Relaxed structures from a DFT study of Zr on Ge's site in Ge4Se3S (P-1)

They can include metastable forms and reference structures, such as a clean host or a free molecule. Learned potentials proposed many of the starting structures, and made any amorphous part.

A periodic cell (Ge71S18Se54Zr, charge +2), relaxed in r2SCAN+rVV10:
144
Lattice="7.2487 8.5952 -10.8559 7.1351 8.7137 10.8612 10.3895 -8.62 10.8881" pbc="T T T"
S 5.446 6.377 -7.018
Ge 7.799 6.753 -6.601
Ge 10.343 9.819 -6.593
Ge 10.039 7.573 -4.172
Ge 7.55 4.598 -4.122
Ge 13.422 4.624 -4.107
Se 10.069 5.031 -3.84
S 12.412 7.964 -3.796
Se 7.09 5.121 -1.651
Se 9.424 7.999 -1.714
Se 11.875 10.857 -1.687
Se 4.714 2.149 -1.627
Se 10.591 2.162 -1.634
Se 12.975 5.082 -1.612
Ge 6.908 7.673 -1.528
Ge 2.194 1.813 -1.406
Ge 8.086 1.753 -1.437
Ge 13.927 1.849 -1.418
Ge 4.6 4.688 -1.351
Ge 12.836 7.625 -1.424
Ge 9.35 10.523 -1.42
Ge 11.791 13.392 -1.427
Ge 10.466 4.705 -1.338
Ge 14.273 3.98 1.285
Ge 10.843 6.831 1.342
Ge 6.007 1.066 1.393
Ge 11.937 1.056 1.367
Ge 8.462 3.925 1.416
Ge 16.721 6.801 1.379
Ge 13.275 9.701 1.423
Ge 15.623 12.641 1.386
Ge 17.834 1.013 1.517
Se 11.782 3.589 1.625
Se 8.338 6.464 1.611
Se 14.204 6.498 1.605
Se 10.749 9.365 1.628
Se 13.119 12.244 1.635
Se 9.45 0.668 1.672
Se 15.328 0.66 1.716
Se 17.725 3.544 1.724
Se 5.936 3.602 1.666
Se 16.655 9.322 1.704
Se 3.506 0.7 1.752
Se 15.528 15.176 1.765
S 14.716 3.613 3.706
S 4.141 -2.23 3.841
S 10.023 -2.23 3.828
S 3.041 3.617 3.838
S 8.913 3.566 3.79
Se 5.384 6.517 3.847
Se 11.245 6.495 3.849
S 7.845 9.327 3.792
S 13.701 9.332 3.8
Se 10.154 12.25 3.845
Se 6.47 0.72 3.887
Se 12.402 0.704 3.912
Se 17.152 6.407 3.921
Se 16.047 12.24 3.879
Se 18.149 0.75 4.067
Ge 14.827 1.237 4.072
Ge 17.062 3.925 4.086
Ge 11.292 3.951 4.124
Ge 7.915 6.906 4.109
Ge 13.764 6.907 4.109
Ge 10.225 9.7 4.123
Ge 12.669 12.647 4.138
Ge 18.583 12.648 4.14
Ge 12.408 -1.904 4.167
Ge 6.523 -1.845 4.158
Ge 8.977 1.154 4.152
Ge 5.442 3.978 4.155
Ge 16.069 9.702 4.177
Zr 16.613 1.983 6.419
Ge 8.636 -1.039 6.733
Ge 11.05 1.669 6.651
Ge 5.134 1.793 6.701
Ge 7.603 4.776 6.746
Ge 15.909 7.473 6.665
Ge 12.372 10.508 6.745
Ge 18.264 10.547 6.74
Ge 12.045 -4.031 6.788
Ge 14.383 -1.078 6.754
Ge 13.542 4.7 6.752
Ge 19.369 4.893 6.77
Ge 9.922 7.567 6.758
Se 8.694 -3.581 7.02
Se 14.562 -3.608 7.042
S 16.745 -0.513 6.971
Se 7.654 2.217 7.015
Se 13.723 2.154 7.03
Se 19.236 2.335 6.961
S 15.962 4.878 7.034
Se 6.575 7.992 7.031
Se 12.446 7.959 7.01
Se 18.361 7.987 7.035
S 11.04 -0.699 7.074
S 9.99 5.137 7.053
S 21.746 5.168 7.098
S 14.758 10.885 7.068
S 20.641 10.918 7.077
Se 10.635 2.199 9.144
Se 16.502 2.153 9.142
Se 8.129 -0.676 9.222
Se 7.073 5.107 9.236
Se 12.989 5.061 9.21
Se 15.406 7.916 9.17
Se 9.207 -6.441 9.268
Se 11.604 -3.555 9.278
Se 13.985 -0.724 9.261
Se 18.85 5.121 9.27
Se 9.496 7.991 9.262
Se 21.233 8.027 9.287
Ge 10.454 4.734 9.404
Ge 9.098 -3.908 9.514
Ge 11.452 -1.018 9.472
Ge 8.108 1.854 9.494
Ge 16.351 4.68 9.467
Ge 6.987 7.64 9.524
Ge 12.898 7.598 9.495
Ge 14.011 1.8 9.59
Ge 18.726 7.658 9.559
Ge 15.371 -1.784 12.234
Ge 14.271 3.997 12.235
Ge 20.149 3.968 12.229
Ge 11.93 1.068 12.329
Ge 17.809 1.068 12.316
Ge 16.717 6.839 12.326
Ge 13.03 -4.7 12.35
Ge 22.589 6.799 12.358
Ge 10.803 6.887 12.356
Se 12.859 -2.163 12.518
Se 15.276 0.754 12.51
Se 11.763 3.607 12.499
Se 17.643 3.604 12.498
Se 14.187 6.536 12.528
Se 20.065 6.51 12.543
S 12.368 0.702 14.689
Se 14.675 3.656 14.726
Ge 12.478 -1.72 15.011
Ge 14.754 1.104 15.008
Ge 17.2 4.051 15.003
Ge 14.452 -1.004 17.649
Ge 16.891 1.915 17.641
S 19.269 2.273 17.977

A periodic cell (Ge71S18Se54Zr, atomic moments summing to 1.2 μB), relaxed in r2SCAN+rVV10:
144
Lattice="7.2487 8.5952 -10.8559 7.1351 8.7137 10.8612 10.3895 -8.62 10.8881" pbc="T T T"
S 5.491 6.354 -7.017
Se 7.81 9.256 -6.846
Ge 7.87 6.652 -6.634
Ge 10.368 9.78 -6.583
Ge 7.523 4.632 -4.091
Ge 10.017 7.608 -4.119
Se 4.161 4.958 -3.835
Se 10.056 5.054 -3.844
S 12.408 7.984 -3.794
Se 9.449 7.981 -1.666
Se 11.89 10.86 -1.666
Se 4.693 2.135 -1.598
Se 10.563 2.187 -1.623
Se 7.092 5.078 -1.597
Se 12.97 5.096 -1.625
Ge 6.909 7.632 -1.487
Ge 9.343 10.517 -1.453
Ge 2.168 1.818 -1.393
Ge 8.032 1.849 -1.397
Ge 13.914 1.852 -1.404
Ge 12.856 7.642 -1.433
Ge 11.766 13.392 -1.437
Ge 4.587 4.681 -1.339
Ge 10.456 4.723 -1.346
Ge 14.249 4.007 1.28
Ge 6.01 1.068 1.397
Ge 11.942 1.068 1.388
Ge 8.443 3.919 1.433
Ge 10.833 6.833 1.359
Ge 16.73 6.785 1.407
Ge 13.289 9.707 1.433
Ge 15.647 12.622 1.368
Ge 17.832 1.042 1.509
Se 11.749 3.603 1.62
Se 8.321 6.463 1.624
Se 14.186 6.528 1.588
Se 16.665 9.325 1.645
Se 10.757 9.371 1.632
Se 13.133 12.255 1.628
Se 3.511 0.698 1.742
Se 9.455 0.67 1.69
Se 15.344 0.681 1.727
Se 5.915 3.6 1.686
Se 15.553 15.154 1.724
Se 17.691 3.536 1.872
S 14.611 3.672 3.671
S 4.149 -2.237 3.824
S 10.041 -2.234 3.833
S 8.903 3.573 3.804
S 7.832 9.339 3.773
S 13.725 9.332 3.802
Se 10.157 12.254 3.836
Se 6.48 0.711 3.885
Se 12.424 0.717 3.918
S 3.042 3.594 3.854
Se 11.24 6.501 3.861
Se 17.09 6.459 3.939
Se 16.061 12.229 3.861
Ge 14.871 1.316 4.085
Ge 11.289 3.955 4.127
Ge 7.895 6.919 4.113
Ge 13.771 6.899 4.101
Ge 10.211 9.704 4.116
Ge 16.115 9.672 4.128
Ge 12.681 12.635 4.126
Ge 6.528 -1.851 4.152
Ge 12.432 -1.883 4.181
Ge 8.988 1.16 4.17
Ge 5.429 3.977 4.173
Ge 19.639 6.886 4.174
Ge 16.928 3.887 4.268
Zr 16.756 1.713 6.249
Ge 11.143 1.717 6.636
Ge 6.181 -3.966 6.742
Ge 14.546 -1.092 6.735
Ge 8.688 -1.015 6.716
Ge 5.12 1.817 6.723
Ge 19.355 4.786 6.733
Ge 12.044 -4.026 6.808
Ge 7.577 4.785 6.752
Ge 13.493 4.788 6.761
Ge 9.898 7.577 6.783
Ge 15.758 7.634 6.8
Ge 21.66 7.587 6.802
Ge 12.356 10.522 6.767
Ge 18.247 10.548 6.758
Se 19.373 2.256 6.929
Se 8.703 -3.569 7.019
S 16.877 -0.755 7.02
Se 7.642 2.23 7.006
Se 13.749 2.213 6.995
Se 12.424 7.966 7.033
Se 18.296 8.002 7.047
S 11.084 -0.679 7.061
S 9.958 5.153 7.072
S 15.836 5.21 7.11
S 21.74 5.17 7.093
S 14.733 10.913 7.096
S 20.633 10.923 7.09
Se 16.51 2.231 9.004
Se 10.637 2.217 9.139
Se 8.149 -0.668 9.197
Se 14.03 -0.699 9.232
Se 7.047 5.121 9.237
Se 12.935 5.087 9.235
Se 18.82 5.11 9.228
Se 9.196 -6.421 9.275
Se 11.604 -3.542 9.292
Se 9.463 7.996 9.284
Se 15.332 8.019 9.293
Se 21.216 8.023 9.294
Ge 11.505 -0.988 9.45
Ge 10.418 4.738 9.425
Ge 9.091 -3.881 9.522
Ge 14.065 1.845 9.536
Ge 8.12 1.863 9.48
Ge 16.305 4.723 9.466
Ge 12.824 7.627 9.531
Ge 18.704 7.638 9.541
Ge 6.95 7.652 9.524
Ge 15.34 -1.793 12.236
Ge 14.287 3.993 12.224
Ge 20.147 3.983 12.221
Ge 11.944 1.075 12.304
Ge 17.793 1.074 12.286
Ge 16.726 6.843 12.332
Ge 10.825 6.886 12.34
Ge 12.963 -4.708 12.389
Ge 22.609 6.823 12.374
Se 12.823 -2.165 12.536
Se 15.262 0.752 12.495
Se 11.775 3.619 12.481
Se 17.634 3.621 12.485
Se 14.195 6.534 12.531
Se 20.082 6.526 12.551
Se 15.758 -2.097 14.745
S 12.357 0.725 14.676
Se 14.686 3.653 14.724
Ge 14.743 1.1 14.994
Ge 11.34 4.043 14.975
Ge 17.218 4.043 14.989
Ge 16.87 1.928 17.653
Se 16.937 -0.62 17.917
S 19.248 2.271 17.985

A periodic cell (Ge31S8Se24Zr, atomic moments summing to 1.2 μB), relaxed in r2SCAN+rVV10:
64
Lattice="-11.7588 0.0165 -0.0215 3.5389 -2.9523 -10.8487 -3.7098 -11.5476 0.0072" pbc="T T T"
Ge -3.57 -10.497 -9.593
Ge -5.929 -13.431 -9.502
Ge -1.123 -7.685 -9.499
Ge -7.007 -7.595 -9.509
Ge -11.754 -13.453 -9.384
Ge -9.341 -10.573 -9.389
Ge -4.573 -4.752 -9.414
Ge 1.34 -4.823 -9.365
Se -6.064 -10.884 -9.255
Se -3.636 -7.977 -9.275
Se -8.442 -13.767 -9.175
Se -9.501 -8.025 -9.212
Se -1.176 -5.166 -9.161
Se -2.495 -13.821 -9.149
Se -0.128 -10.953 -9.118
Se -7.091 -5.072 -9.141
S -3.176 -10.851 -7.195
S -8.877 -10.882 -7.021
Se -0.692 -8.085 -6.951
Se -6.548 -7.969 -7.01
S -10.016 -5.159 -7.01
S -4.115 -5.131 -7.044
Se -1.825 -2.211 -6.974
Ge -4.036 -7.559 -6.75
Se -7.646 -2.16 -6.845
Ge -2.972 -13.229 -6.711
Ge -0.844 -10.608 -6.739
Ge -6.476 -10.517 -6.738
Ge -9.904 -7.597 -6.693
Ge -1.743 -4.746 -6.671
Ge -8.743 -13.264 -6.614
Ge -7.658 -4.742 -6.595
Zr -12.771 -12.464 -4.506
Ge -1.923 -7.119 -4.254
Ge -3.068 -1.219 -4.19
Ge -4.264 -9.832 -4.131
Ge -10.189 -9.654 -4.118
Ge -7.9 -6.894 -4.145
Ge 0.386 -3.987 -4.143
Ge -5.459 -3.946 -4.137
Se -10.149 -12.155 -3.891
S -9.039 -3.479 -3.913
Se -4.152 -12.345 -3.796
S -1.855 -9.645 -3.78
S -7.799 -9.286 -3.797
Se -11.252 -6.532 -3.849
Se -5.396 -6.485 -3.849
S -3.064 -3.614 -3.811
Se -4.84 -9.391 -1.659
Se -2.441 -6.561 -1.713
Se -8.375 -6.384 -1.663
Se -6.016 -3.526 -1.67
Se -9.372 -0.764 -1.715
Se -3.512 -0.7 -1.684
Se -10.716 -9.355 -1.609
Se -11.86 -3.626 -1.637
Ge -8.548 -3.821 -1.52
Ge -7.361 -9.713 -1.443
Ge -4.929 -6.87 -1.371
Ge -2.607 -4.021 -1.434
Ge -6.042 -1.002 -1.385
Ge -13.2 -9.813 -1.331
Ge -10.861 -6.819 -1.327
Ge -0.099 -1.121 -1.238

A periodic cell (Ge31S8Se24Zr, charge +1, atomic moments summing to 0.6 μB), relaxed in r2SCAN+rVV10:
64
Lattice="-11.7588 0.0165 -0.0215 3.5389 -2.9523 -10.8487 -3.7098 -11.5476 0.0072" pbc="T T T"
Ge -3.572 -10.461 -9.63
Ge -5.933 -13.386 -9.51
Ge -1.11 -7.681 -9.522
Ge -6.985 -7.591 -9.525
Ge -11.752 -13.425 -9.407
Ge -9.33 -10.553 -9.403
Ge 1.371 -4.833 -9.38
Ge -4.519 -4.735 -9.383
Se -3.63 -7.947 -9.282
Se -6.058 -10.864 -9.238
Se -9.486 -8.009 -9.223
Se -1.144 -5.16 -9.194
Se -7.047 -5.063 -9.16
Se -8.401 -13.755 -9.091
Se -2.481 -13.815 -9.14
Se -0.113 -10.93 -9.131
S -3.149 -10.823 -7.226
S -8.903 -10.835 -7.022
Se -0.69 -8.055 -6.97
Se -6.543 -7.938 -7.019
S -9.984 -5.158 -7.035
S -4.043 -5.121 -7.028
Se -1.671 -2.2 -6.967
Se -7.662 -2.176 -6.858
Ge -2.955 -13.167 -6.764
Ge -0.818 -10.55 -6.751
Ge -6.5 -10.468 -6.715
Ge -9.899 -7.596 -6.706
Ge -4.013 -7.55 -6.745
Ge -1.646 -4.779 -6.697
Ge -7.622 -4.771 -6.635
Ge -8.833 -13.211 -6.548
Zr -12.861 -12.611 -4.522
Ge -1.984 -7.046 -4.173
Ge -7.904 -6.908 -4.16
Ge -5.416 -3.98 -4.166
Ge -2.997 -1.263 -4.233
Ge -4.298 -9.791 -4.105
Ge -10.208 -9.665 -4.138
Ge 0.37 -4.03 -4.133
Se -10.189 -12.188 -3.942
Se -5.391 -6.516 -3.861
S -9.052 -3.547 -3.895
Se -4.08 -12.323 -3.811
S -1.911 -9.504 -3.766
S -7.823 -9.307 -3.825
Se -11.275 -6.553 -3.84
S -3.022 -3.638 -3.807
Se -9.321 -0.738 -1.758
Se -2.456 -6.538 -1.661
Se -8.364 -6.417 -1.667
Se -5.978 -3.557 -1.702
Se -3.486 -0.716 -1.737
Se -10.732 -9.36 -1.624
Se -4.87 -9.387 -1.637
Se -11.837 -3.629 -1.634
Ge -7.388 -9.735 -1.473
Ge -8.505 -3.868 -1.5
Ge -13.219 -9.779 -1.375
Ge -4.959 -6.855 -1.371
Ge -2.591 -3.992 -1.412
Ge -6.012 -1.04 -1.443
Ge -10.858 -6.827 -1.329
Ge -0.042 -1.133 -1.259

A periodic cell (Ge71S18Se54Zr, charge +1, atomic moments summing to 0.6 μB), relaxed in r2SCAN+rVV10:
144
Lattice="7.2487 8.5952 -10.8559 7.1351 8.7137 10.8612 10.3895 -8.62 10.8881" pbc="T T T"
S 5.468 6.374 -7.03
Ge 7.828 6.733 -6.626
Ge 10.363 9.809 -6.596
Ge 10.04 7.582 -4.158
Ge 7.538 4.598 -4.11
Se 10.066 5.033 -3.853
Se 4.17 4.973 -3.845
S 12.42 7.968 -3.806
Se 9.458 7.974 -1.702
Se 11.906 10.858 -1.676
Se 4.705 2.136 -1.62
Se 10.578 2.164 -1.64
Se 7.097 5.086 -1.633
Se 12.973 5.087 -1.634
Ge 6.931 7.645 -1.527
Ge 2.182 1.81 -1.411
Ge 8.064 1.784 -1.427
Ge 13.914 1.849 -1.427
Ge 10.463 4.706 -1.356
Ge 12.848 7.631 -1.438
Ge 9.374 10.507 -1.436
Ge 11.785 13.391 -1.439
Ge 4.598 4.677 -1.35
Ge 14.249 4.012 1.251
Ge 10.837 6.831 1.339
Ge 6.013 1.062 1.383
Ge 11.941 1.063 1.366
Ge 8.455 3.916 1.412
Ge 16.712 6.806 1.375
Ge 13.283 9.707 1.422
Ge 15.63 12.64 1.367
Ge 17.811 1.037 1.493
Se 11.759 3.598 1.606
Se 8.329 6.459 1.604
Se 14.184 6.531 1.584
Se 10.754 9.367 1.621
Se 13.124 12.252 1.621
Se 3.515 0.696 1.742
Se 9.456 0.66 1.667
Se 15.324 0.68 1.727
Se 5.929 3.595 1.664
Se 16.654 9.331 1.683
Se 15.538 15.172 1.739
Se 17.699 3.553 1.755
S 14.655 3.666 3.647
S 4.15 -2.232 3.824
S 10.034 -2.237 3.822
S 3.035 3.609 3.831
S 8.904 3.561 3.785
Se 5.373 6.512 3.839
Se 11.239 6.497 3.842
S 7.843 9.328 3.779
S 13.705 9.346 3.797
Se 10.159 12.256 3.832
Se 6.478 0.711 3.875
Se 12.409 0.717 3.909
Se 17.122 6.424 3.911
Se 16.052 12.252 3.861
Se 18.18 0.72 4.043
Ge 6.531 -1.85 4.146
Ge 8.985 1.148 4.147
Ge 14.835 1.311 4.097
Ge 11.287 3.949 4.11
Ge 16.986 3.924 4.13
Ge 7.904 6.906 4.1
Ge 13.763 6.914 4.099
Ge 10.223 9.703 4.112
Ge 12.679 12.648 4.122
Ge 12.422 -1.89 4.164
Ge 5.431 3.972 4.152
Ge 16.082 9.71 4.164
Zr 16.691 1.835 6.343
Ge 11.105 1.686 6.641
Ge 6.176 -3.976 6.73
Ge 14.468 -1.103 6.73
Ge 8.662 -1.028 6.716
Ge 5.135 1.801 6.709
Ge 13.513 4.734 6.737
Ge 7.595 4.773 6.739
Ge 19.37 4.807 6.746
Ge 15.833 7.521 6.724
Ge 12.363 10.505 6.747
Ge 18.248 10.535 6.736
Ge 12.047 -4.033 6.787
Ge 9.909 7.562 6.757
Se 8.698 -3.577 7.008
S 16.801 -0.645 6.987
Se 7.654 2.219 7.007
Se 13.73 2.185 7.021
Se 19.328 2.286 6.954
Se 12.432 7.953 7.015
Se 18.328 7.984 7.032
S 11.062 -0.698 7.061
S 15.894 5.037 7.06
S 9.978 5.136 7.052
S 21.751 5.161 7.089
S 14.747 10.884 7.071
S 20.633 10.914 7.067
Se 10.637 2.201 9.139
Se 16.51 2.184 9.09
Se 8.14 -0.673 9.202
Se 14.003 -0.718 9.232
Se 7.065 5.111 9.228
Se 12.963 5.07 9.21
Se 18.836 5.113 9.242
Se 15.371 7.952 9.224
Se 9.195 -6.436 9.261
Se 11.603 -3.554 9.273
Se 9.478 7.988 9.259
Se 21.222 8.025 9.279
Ge 10.439 4.73 9.405
Ge 9.093 -3.899 9.505
Ge 11.476 -1.008 9.452
Ge 8.116 1.855 9.483
Ge 16.332 4.692 9.465
Ge 6.969 7.642 9.514
Ge 12.863 7.603 9.508
Ge 18.714 7.644 9.54
Ge 14.036 1.813 9.571
Ge 15.357 -1.792 12.223
Ge 14.28 3.988 12.223
Ge 20.152 3.974 12.215
Ge 12.995 -4.705 12.347
Ge 11.932 1.065 12.316
Ge 17.808 1.066 12.299
Ge 16.73 6.832 12.317
Ge 10.813 6.886 12.338
Ge 22.595 6.823 12.352
Se 12.842 -2.168 12.515
Se 15.274 0.749 12.496
Se 11.772 3.606 12.487
Se 17.645 3.606 12.486
Se 14.2 6.526 12.519
Se 20.071 6.518 12.537
S 12.366 0.703 14.68
Se 14.686 3.646 14.717
Ge 12.442 -1.726 15.012
Ge 14.752 1.094 14.997
Ge 17.215 4.044 14.99
Ge 11.339 4.054 14.982
Ge 14.43 -1.018 17.645
Ge 16.876 1.916 17.635
Se 16.945 -0.628 17.909
S 19.255 2.269 17.972

A periodic cell (Ge31S8Se24Zr, charge +2), relaxed in HSE06:
64
Lattice="-11.7588 0.0165 -0.0215 3.5389 -2.9523 -10.8487 -3.7098 -11.5476 0.0072" pbc="T T T"
Ge -3.559 -10.483 -9.596
Ge -5.944 -13.384 -9.498
Ge -1.107 -7.697 -9.508
Ge -6.984 -7.572 -9.515
Ge -11.741 -13.427 -9.376
Ge -9.306 -10.535 -9.408
Ge 1.364 -4.849 -9.378
Ge -4.542 -4.725 -9.378
Se -3.617 -7.975 -9.269
Se -6.043 -10.862 -9.214
Se -9.479 -7.999 -9.219
Se -1.152 -5.178 -9.184
Se -8.41 -13.75 -9.059
Se -2.47 -13.831 -9.137
Se -0.094 -10.924 -9.135
Se -7.065 -5.043 -9.14
S -3.107 -10.867 -7.174
S -8.907 -10.815 -7.031
Se -6.552 -7.928 -7.014
S -10.012 -5.173 -7.043
S -4.05 -5.14 -7.042
Se -1.667 -2.225 -6.959
Se -0.671 -8.076 -6.95
Ge -2.965 -13.214 -6.793
Ge -0.77 -10.546 -6.789
Ge -4.023 -7.558 -6.752
Se -7.72 -2.132 -6.824
Ge -6.515 -10.451 -6.707
Ge -9.874 -7.595 -6.708
Ge -1.669 -4.802 -6.708
Ge -7.668 -4.743 -6.625
Ge -8.89 -13.178 -6.541
Zr -12.921 -12.463 -4.464
Ge -1.91 -7.088 -4.219
Ge -5.408 -4.01 -4.189
Ge -2.993 -1.291 -4.249
Ge -4.251 -9.826 -4.094
Ge -10.219 -9.583 -4.105
Ge -7.889 -6.903 -4.149
Ge 0.306 -3.987 -4.115
Se -10.302 -12.144 -3.96
Se -5.378 -6.531 -3.864
S -9.09 -3.401 -3.939
Se -4.06 -12.361 -3.805
S -1.833 -9.634 -3.793
S -7.835 -9.305 -3.82
Se -11.233 -6.504 -3.839
S -3.02 -3.655 -3.821
Se -9.327 -0.762 -1.76
Se -3.508 -0.73 -1.769
Se -2.43 -6.586 -1.708
Se -8.363 -6.375 -1.677
Se -6.009 -3.54 -1.739
Se -4.829 -9.421 -1.644
Se -10.705 -9.349 -1.598
Se -11.84 -3.639 -1.62
Ge -7.356 -9.75 -1.485
Ge -8.532 -3.822 -1.544
Ge -6.034 -1.037 -1.458
Ge -13.188 -9.794 -1.385
Ge -4.924 -6.887 -1.386
Ge -2.597 -4.041 -1.432
Ge -10.838 -6.807 -1.314
Ge -0.053 -1.142 -1.245

A periodic cell (Ge31S8Se24Zr, charge +1, net moment 1 μB), relaxed in HSE06:
64
Lattice="-11.7588 0.0165 -0.0215 3.5389 -2.9523 -10.8487 -3.7098 -11.5476 0.0072" pbc="T T T"
Ge -3.579 -10.46 -9.631
Ge -5.941 -13.379 -9.501
Ge -1.113 -7.68 -9.511
Ge -6.991 -7.576 -9.525
Ge -11.755 -13.414 -9.386
Ge -9.327 -10.54 -9.403
Ge 1.372 -4.832 -9.373
Ge -4.537 -4.724 -9.391
Se -3.628 -7.95 -9.282
Se -6.063 -10.856 -9.236
Se -9.488 -7.999 -9.22
Se -1.143 -5.162 -9.181
Se -2.473 -13.819 -9.122
Se -8.41 -13.748 -9.085
Se -0.111 -10.918 -9.12
Se -7.06 -5.049 -9.147
S -3.159 -10.818 -7.236
S -8.897 -10.825 -7.031
Se -0.69 -8.076 -6.956
Se -6.552 -7.931 -7.022
S -10.001 -5.177 -7.037
S -4.045 -5.132 -7.047
Se -1.671 -2.204 -6.958
Ge -2.969 -13.15 -6.77
Ge -0.833 -10.556 -6.761
Ge -4.022 -7.55 -6.757
Se -7.691 -2.158 -6.835
Ge -6.502 -10.457 -6.72
Ge -9.891 -7.604 -6.703
Ge -1.662 -4.781 -6.698
Ge -8.858 -13.195 -6.55
Ge -7.651 -4.76 -6.626
Zr -12.864 -12.555 -4.512
Ge -1.936 -7.084 -4.198
Ge -5.419 -3.982 -4.153
Ge -2.994 -1.257 -4.199
Ge -4.278 -9.808 -4.099
Ge -10.198 -9.675 -4.122
Ge -7.895 -6.914 -4.136
Ge 0.402 -4.007 -4.131
Se -10.209 -12.188 -3.956
Se -5.386 -6.512 -3.862
S -9.037 -3.511 -3.91
Se -4.086 -12.329 -3.808
S -1.884 -9.568 -3.778
S -7.816 -9.307 -3.811
Se -11.246 -6.539 -3.849
S -3.029 -3.632 -3.806
Se -9.336 -0.749 -1.775
Se -2.44 -6.563 -1.691
Se -8.365 -6.408 -1.661
Se -5.991 -3.555 -1.704
Se -3.492 -0.723 -1.722
Se -10.718 -9.373 -1.616
Se -4.845 -9.4 -1.639
Se -11.833 -3.635 -1.639
Ge -7.363 -9.738 -1.472
Ge -8.525 -3.85 -1.536
Ge -6.025 -1.04 -1.464
Ge -13.208 -9.798 -1.386
Ge -4.935 -6.873 -1.381
Ge -2.585 -4.021 -1.428
Ge -10.85 -6.837 -1.337
Ge -0.048 -1.134 -1.263

A periodic cell (Ge31S8Se24Zr, net moment 2 μB), relaxed in HSE06:
64
Lattice="-11.7588 0.0165 -0.0215 3.5389 -2.9523 -10.8487 -3.7098 -11.5476 0.0072" pbc="T T T"
Ge -3.561 -10.466 -9.591
Ge -5.92 -13.394 -9.493
Ge -1.101 -7.656 -9.498
Ge -6.984 -7.611 -9.527
Ge -11.739 -13.405 -9.391
Ge -9.355 -10.543 -9.391
Ge -4.51 -4.751 -9.4
Ge 1.383 -4.807 -9.391
Se -3.625 -7.951 -9.266
Se -6.058 -10.869 -9.243
Se -9.486 -8.003 -9.21
Se -7.034 -5.079 -9.179
Se -1.135 -5.123 -9.22
Se -8.393 -13.773 -9.103
Se -2.463 -13.796 -9.142
Se -0.12 -10.92 -9.041
S -3.179 -10.808 -7.21
S -9.974 -5.152 -7.051
S -4.021 -5.144 -7.051
S -8.883 -10.855 -7.029
Se -6.545 -7.961 -7.026
Se -0.718 -7.994 -6.973
Se -1.662 -2.208 -6.966
Se -7.667 -2.232 -6.857
Ge -2.947 -13.15 -6.779
Ge -6.485 -10.488 -6.73
Ge -9.947 -7.567 -6.702
Ge -4.012 -7.557 -6.744
Ge -7.6 -4.818 -6.663
Ge -1.628 -4.804 -6.725
Ge -8.837 -13.231 -6.572
Ge -0.842 -10.567 -6.641
Zr -12.837 -12.755 -4.591
Ge -11.286 -3.997 -4.161
Ge -2.984 -1.228 -4.205
Ge -10.221 -9.717 -4.147
Ge -4.322 -9.743 -4.085
Ge -2.023 -6.957 -4.12
Ge -7.914 -6.922 -4.14
Ge -5.425 -3.962 -4.13
Se -10.178 -12.245 -3.976
S -8.956 -3.681 -3.895
Se -4.074 -12.287 -3.841
S -7.837 -9.322 -3.812
Se -11.287 -6.563 -3.85
Se -5.398 -6.501 -3.849
S -3.031 -3.605 -3.787
S -1.97 -9.361 -3.747
Se -9.335 -0.713 -1.861
Se -11.815 -3.608 -1.656
Se -5.986 -3.574 -1.679
Se -3.489 -0.705 -1.723
Se -10.744 -9.397 -1.641
Se -4.882 -9.373 -1.616
Se -8.373 -6.458 -1.647
Se -2.482 -6.472 -1.622
Ge -7.398 -9.729 -1.466
Ge -8.531 -3.906 -1.514
Ge -6.03 -1.046 -1.48
Ge -13.239 -9.777 -1.407
Ge -10.866 -6.867 -1.352
Ge -4.975 -6.839 -1.355
Ge -2.582 -3.93 -1.409
Ge -0.019 -1.106 -1.316

A periodic cell (Ge31S8Se24Zr, charge +2), relaxed in DD-RSH-CAM:
64
Lattice="-11.7588 0.0165 -0.0215 3.5389 -2.9523 -10.8487 -3.7098 -11.5476 0.0072" pbc="T T T"
Ge -3.556 -10.484 -9.604
Ge -5.948 -13.386 -9.512
Ge -1.107 -7.697 -9.52
Ge -6.985 -7.573 -9.526
Ge -11.741 -13.429 -9.386
Ge -9.302 -10.538 -9.414
Ge 1.365 -4.854 -9.383
Ge -4.539 -4.728 -9.382
Se -3.62 -7.974 -9.269
Se -6.043 -10.862 -9.214
Se -9.482 -7.999 -9.218
Se -1.154 -5.175 -9.184
Se -8.414 -13.751 -9.056
Se -2.475 -13.833 -9.144
Se -0.094 -10.922 -9.144
Se -7.066 -5.041 -9.141
S -3.106 -10.866 -7.175
S -8.908 -10.813 -7.027
Se -0.673 -8.072 -6.951
Se -6.553 -7.925 -7.015
S -10.015 -5.171 -7.04
S -4.051 -5.139 -7.038
Se -1.674 -2.223 -6.962
Ge -2.966 -13.216 -6.792
Ge -0.766 -10.545 -6.788
Se -7.727 -2.128 -6.822
Ge -6.516 -10.451 -6.696
Ge -9.874 -7.593 -6.696
Ge -4.021 -7.557 -6.742
Ge -1.669 -4.801 -6.698
Ge -7.671 -4.741 -6.613
Ge -8.895 -13.176 -6.524
Zr -12.921 -12.462 -4.46
Ge -2.991 -1.291 -4.264
Ge -1.909 -7.093 -4.235
Ge -7.889 -6.904 -4.16
Ge -5.406 -4.01 -4.199
Ge -4.251 -9.827 -4.101
Ge -10.219 -9.582 -4.113
Ge 0.31 -3.987 -4.122
Se -10.301 -12.147 -3.957
Se -5.376 -6.534 -3.865
S -9.087 -3.401 -3.94
Se -4.055 -12.364 -3.802
S -1.832 -9.637 -3.794
S -7.835 -9.306 -3.825
Se -11.23 -6.506 -3.838
S -3.018 -3.655 -3.824
Se -9.324 -0.762 -1.754
Se -3.506 -0.731 -1.771
Se -2.426 -6.586 -1.711
Se -8.357 -6.375 -1.676
Se -6.007 -3.54 -1.739
Se -10.704 -9.351 -1.594
Se -4.829 -9.422 -1.642
Se -11.839 -3.641 -1.616
Ge -7.359 -9.748 -1.482
Ge -8.534 -3.819 -1.54
Ge -13.191 -9.791 -1.378
Ge -4.924 -6.885 -1.377
Ge -2.6 -4.038 -1.427
Ge -6.032 -1.035 -1.447
Ge -10.835 -6.806 -1.304
Ge -0.053 -1.143 -1.23
